Relaxed structures: Im-3m Li(110) on Pm-3m ThTe(100)

16 cells of Li(110) on 9 of ThTe(100), with [1-1-3] along [010]; the film is strained by +0.5% and −2.7% in the plane and +0.5% along its normal. The learned potential PET-MAD placed the film on the substrate, for up to three pairs of terminations. DFT then relaxed up to 6 Å on each side of the interface, with the rest of the substrate held and the rest of the film rigid, and the same atoms of each slab alone.

The interface (Li80Te27Th27), relaxed in r2SCAN+rVV10:
134
Lattice="-11.5559 0 0 -3.852 -11.5559 0 0 0 35.84" pbc="T T F"
Te -13.484 -9.627 7.051
Te -9.632 -9.627 7.051
Te -5.78 -9.627 7.051
Te -9.632 -5.775 7.051
Te -5.78 -5.775 7.051
Te -1.928 -5.775 7.051
Te -9.632 -1.923 7.051
Te -5.78 -1.923 7.051
Te -1.928 -1.923 7.051
Th -11.557 -7.705 8.771
Th -7.705 -7.705 8.771
Th -3.853 -7.705 8.771
Th -11.557 -3.853 8.771
Th -7.705 -3.853 8.771
Th -3.853 -3.853 8.771
Th -7.705 -0.002 8.771
Th -3.853 -0.002 8.771
Th -0.001 -0.002 8.771
Te -13.48 -9.627 10.82
Te -9.628 -9.627 10.82
Te -5.776 -9.627 10.82
Te -9.628 -5.775 10.82
Te -5.776 -5.775 10.82
Te -1.924 -5.775 10.82
Te -9.628 -1.923 10.82
Te -5.776 -1.923 10.82
Te -1.924 -1.923 10.82
Th -11.557 -11.553 12.73
Th -7.705 -11.55 12.73
Th -3.853 -11.55 12.719
Th -11.557 -7.7 12.734
Th -7.703 -7.696 12.72
Th -3.855 -7.707 12.727
Th -3.855 -3.852 12.735
Th -11.556 -3.845 12.721
Th -7.704 -3.849 12.721
Te -13.487 -9.623 14.647
Te -5.779 -9.624 14.645
Te -9.633 -5.774 14.634
Te -5.776 -5.77 14.646
Te -1.94 -5.774 14.646
Te -9.63 -1.913 14.637
Te -5.787 -1.918 14.649
Te -1.934 -1.926 14.637
Te -9.642 -9.622 14.652
Th -11.561 -11.531 16.487
Th -11.567 -7.679 16.51
Th -7.719 -7.703 16.466
Th -3.847 -7.699 16.482
Th -11.549 -3.858 16.471
Th -7.722 -3.841 16.46
Th -3.853 -3.836 16.501
Th -3.844 -0.003 16.486
Th -0.025 -0.018 16.468
Li -6.1 -5.997 19.027
Li -9.74 -1.685 18.997
Li -13.999 -10.295 19.136
Li -5.701 -8.917 19.076
Li -8.584 -9.993 19.241
Li -9.43 -4.471 19.231
Li -1.223 -2.766 19.233
Li -9.219 -7.152 19.283
Li -12.104 -5.79 19.308
Li -6.44 -3.159 19.332
Li -1.661 -0.045 19.317
Li -11.476 -9.096 19.433
Li -4.092 -1.691 19.367
Li -2.757 -7.534 19.478
Li -3.449 -4.784 19.513
Li -6.911 -0.411 19.532
Li -7.341 -8.123 21.597
Li -11.397 -0.908 21.61
Li -4.155 -9.606 21.664
Li -4.658 -6.747 21.718
Li -7.768 -5.261 21.666
Li -10.985 -3.79 21.687
Li -8.259 -2.404 21.688
Li -12.594 -11.071 21.758
Li -6.907 -11.014 21.776
Li -10.506 -6.698 21.807
Li -5.105 -3.837 21.832
Li -2.522 -2.375 21.842
Li -9.955 -9.605 21.883
Li -13.025 -8.173 21.898
Li -1.991 -5.275 21.92
Li -5.57 -0.949 21.931
Li -14.168 -10.318 24.272
Li -8.39 -10.318 24.272
Li -11.52 -8.874 24.272
Li -5.742 -8.874 24.272
Li -8.872 -7.429 24.272
Li -3.094 -7.429 24.272
Li -12.001 -5.985 24.272
Li -6.223 -5.985 24.272
Li -9.353 -4.54 24.272
Li -3.575 -4.54 24.272
Li -12.483 -3.096 24.272
Li -6.705 -3.096 24.272
Li -9.835 -1.651 24.272
Li -4.057 -1.651 24.272
Li -7.186 -0.207 24.272
Li -1.408 -0.207 24.272
Li -12.607 -11.046 26.696
Li -6.829 -11.046 26.696
Li -9.958 -9.601 26.696
Li -4.181 -9.601 26.696
Li -13.088 -8.157 26.696
Li -7.31 -8.157 26.696
Li -10.44 -6.712 26.696
Li -4.662 -6.712 26.696
Li -7.792 -5.268 26.696
Li -2.014 -5.268 26.696
Li -10.921 -3.823 26.696
Li -5.144 -3.823 26.696
Li -8.273 -2.379 26.696
Li -2.495 -2.379 26.696
Li -11.403 -0.934 26.696
Li -5.625 -0.934 26.696
Li -14.177 -10.317 29.065
Li -8.399 -10.317 29.065
Li -11.528 -8.873 29.065
Li -5.75 -8.873 29.065
Li -8.88 -7.428 29.065
Li -3.102 -7.428 29.065
Li -12.01 -5.984 29.065
Li -6.232 -5.984 29.065
Li -9.362 -4.539 29.065
Li -3.584 -4.539 29.065
Li -12.491 -3.095 29.065
Li -6.713 -3.095 29.065
Li -9.843 -1.65 29.065
Li -4.065 -1.65 29.065
Li -7.195 -0.205 29.065
Li -1.417 -0.205 29.065

The strained slab of Im-3m Li(110) alone (Li80), relaxed in r2SCAN+rVV10:
80
Lattice="-11.5559 0 0 -3.852 -11.5559 0 0 0 23.04" pbc="T T F"
Li -14.183 -10.294 6.731
Li -8.405 -10.294 6.731
Li -11.535 -8.849 6.731
Li -5.757 -8.849 6.731
Li -8.887 -7.405 6.731
Li -3.109 -7.405 6.731
Li -12.017 -5.96 6.731
Li -6.239 -5.96 6.731
Li -9.368 -4.516 6.731
Li -3.59 -4.516 6.731
Li -12.498 -3.071 6.731
Li -6.72 -3.071 6.731
Li -9.85 -1.627 6.731
Li -4.072 -1.627 6.731
Li -7.202 -0.182 6.731
Li -1.424 -0.182 6.731
Li -12.612 -11.02 9.098
Li -6.834 -11.02 9.098
Li -9.964 -9.575 9.098
Li -4.186 -9.575 9.098
Li -13.094 -8.131 9.098
Li -7.316 -8.131 9.098
Li -10.446 -6.686 9.098
Li -4.668 -6.686 9.098
Li -7.797 -5.242 9.098
Li -2.019 -5.242 9.098
Li -10.927 -3.797 9.098
Li -5.149 -3.797 9.098
Li -8.279 -2.353 9.098
Li -2.501 -2.353 9.098
Li -11.409 -0.908 9.098
Li -5.631 -0.908 9.098
Li -14.175 -10.296 11.517
Li -8.397 -10.296 11.517
Li -11.527 -8.851 11.517
Li -5.749 -8.851 11.517
Li -8.878 -7.407 11.517
Li -3.1 -7.407 11.517
Li -12.008 -5.963 11.517
Li -6.23 -5.963 11.517
Li -9.36 -4.518 11.517
Li -3.582 -4.518 11.517
Li -12.489 -3.074 11.517
Li -6.712 -3.074 11.517
Li -9.841 -1.629 11.517
Li -4.063 -1.629 11.517
Li -7.193 -0.184 11.517
Li -1.415 -0.184 11.517
Li -12.613 -11.024 13.94
Li -6.835 -11.024 13.94
Li -9.965 -9.579 13.94
Li -4.187 -9.579 13.94
Li -13.095 -8.135 13.94
Li -7.317 -8.135 13.94
Li -10.447 -6.69 13.94
Li -4.669 -6.69 13.94
Li -7.798 -5.246 13.94
Li -2.02 -5.246 13.94
Li -10.928 -3.801 13.94
Li -5.15 -3.801 13.94
Li -8.28 -2.357 13.94
Li -2.502 -2.357 13.94
Li -11.41 -0.912 13.94
Li -5.632 -0.912 13.94
Li -14.183 -10.295 16.309
Li -8.405 -10.295 16.309
Li -11.535 -8.85 16.309
Li -5.757 -8.85 16.309
Li -8.887 -7.406 16.309
Li -3.109 -7.406 16.309
Li -12.017 -5.961 16.309
Li -6.239 -5.961 16.309
Li -9.368 -4.517 16.309
Li -3.59 -4.517 16.309
Li -12.498 -3.072 16.309
Li -6.72 -3.072 16.309
Li -9.85 -1.628 16.309
Li -4.072 -1.628 16.309
Li -7.202 -0.183 16.309
Li -1.424 -0.183 16.309

The interface (Li80Te27Th27), relaxed in r2SCAN+rVV10:
134
Lattice="-11.5559 0 0 -3.852 -11.5559 0 0 0 34.56" pbc="T T F"
Th -11.556 -11.551 6.784
Th -7.704 -11.551 6.784
Th -3.852 -11.551 6.784
Th -11.556 -7.699 6.784
Th -7.704 -7.699 6.784
Th -3.852 -7.699 6.784
Th -11.556 -3.847 6.784
Th -7.704 -3.847 6.784
Th -3.852 -3.847 6.784
Te -13.477 -9.625 8.527
Te -9.625 -9.625 8.527
Te -5.773 -9.625 8.527
Te -13.477 -5.773 8.527
Te -9.625 -5.773 8.527
Te -5.773 -5.773 8.527
Te -9.625 -1.921 8.527
Te -5.773 -1.921 8.527
Te -1.921 -1.921 8.527
Th -11.554 -11.55 10.426
Th -7.702 -11.55 10.426
Th -3.85 -11.55 10.426
Th -11.554 -7.698 10.426
Th -7.702 -7.698 10.426
Th -3.85 -7.698 10.426
Th -11.554 -3.846 10.426
Th -7.702 -3.846 10.426
Th -3.85 -3.846 10.426
Te -13.481 -9.631 12.38
Te -9.626 -9.629 12.358
Te -5.771 -9.63 12.381
Te -9.629 -5.767 12.362
Te -5.772 -5.772 12.36
Te -1.925 -5.766 12.362
Te -9.631 -1.915 12.386
Te -5.774 -1.918 12.377
Te -1.919 -1.915 12.388
Th -11.545 -11.547 14.32
Th -7.702 -11.547 14.335
Th -11.559 -7.688 14.286
Th -7.696 -7.691 14.288
Th -3.842 -7.702 14.317
Th -7.707 -3.856 14.313
Th -11.55 -3.848 14.333
Th -3.849 -3.85 14.306
Th -15.4 -11.545 14.355
Te -9.622 -9.582 16.026
Te -5.775 -5.796 16.036
Te -1.937 -5.776 16.049
Te -13.443 -9.594 16.119
Te -5.769 -9.584 16.105
Te -9.635 -5.807 16.054
Te -9.604 -1.921 16.115
Te -5.769 -1.948 16.082
Te -1.948 -1.924 16.114
Li -5.994 -11.477 17.973
Li -9.821 -11.436 17.97
Li -3.796 -9.934 18.016
Li -7.804 -9.27 18.016
Li -11.331 -8.948 17.994
Li -7.812 -6.033 18.035
Li -11.519 -5.907 18.002
Li -2.159 -3.972 18.035
Li -9.713 -3.906 17.964
Li -7.564 -2.289 18.036
Li -13.054 -11.536 18.058
Li -5.325 -7.551 18.059
Li -13.88 -7.506 18.059
Li -5.404 -4.231 18.125
Li -11.579 -1.816 18.067
Li -3.96 -1.806 18.064
Li -3.718 -5.603 20.419
Li -5.969 -9.848 20.514
Li -9.245 -8.48 20.523
Li -14.684 -11.425 20.606
Li -8.473 -11.366 20.56
Li -11.962 -10.018 20.604
Li -9.651 -5.579 20.567
Li -12.473 -4.115 20.599
Li -7.1 -4.106 20.577
Li -9.911 -2.585 20.585
Li -1.813 -1.343 20.57
Li -7.287 -1.124 20.637
Li -3.374 -8.483 20.672
Li -12.268 -7.1 20.664
Li -6.52 -6.995 20.671
Li -4.394 -2.818 20.698
Li -10.216 -10.632 23.088
Li -4.438 -10.632 23.088
Li -13.346 -9.188 23.088
Li -7.567 -9.188 23.088
Li -10.697 -7.743 23.088
Li -4.919 -7.743 23.088
Li -8.049 -6.299 23.088
Li -2.271 -6.299 23.088
Li -11.179 -4.854 23.088
Li -5.401 -4.854 23.088
Li -8.53 -3.41 23.088
Li -2.752 -3.41 23.088
Li -11.66 -1.966 23.088
Li -5.882 -1.966 23.088
Li -9.012 -0.521 23.088
Li -3.234 -0.521 23.088
Li -14.432 -11.36 25.512
Li -8.654 -11.36 25.512
Li -11.784 -9.916 25.512
Li -6.006 -9.916 25.512
Li -9.136 -8.471 25.512
Li -3.358 -8.471 25.512
Li -12.266 -7.027 25.512
Li -6.488 -7.027 25.512
Li -9.617 -5.582 25.512
Li -3.839 -5.582 25.512
Li -12.747 -4.138 25.512
Li -6.969 -4.138 25.512
Li -10.099 -2.693 25.512
Li -4.321 -2.693 25.512
Li -7.451 -1.249 25.512
Li -1.673 -1.249 25.512
Li -10.224 -10.631 27.881
Li -4.446 -10.631 27.881
Li -13.354 -9.187 27.881
Li -7.576 -9.187 27.881
Li -10.706 -7.742 27.881
Li -4.928 -7.742 27.881
Li -8.057 -6.298 27.881
Li -2.28 -6.298 27.881
Li -11.187 -4.853 27.881
Li -5.409 -4.853 27.881
Li -8.539 -3.409 27.881
Li -2.761 -3.409 27.881
Li -11.669 -1.964 27.881
Li -5.891 -1.964 27.881
Li -9.021 -0.52 27.881
Li -3.242 -0.52 27.881
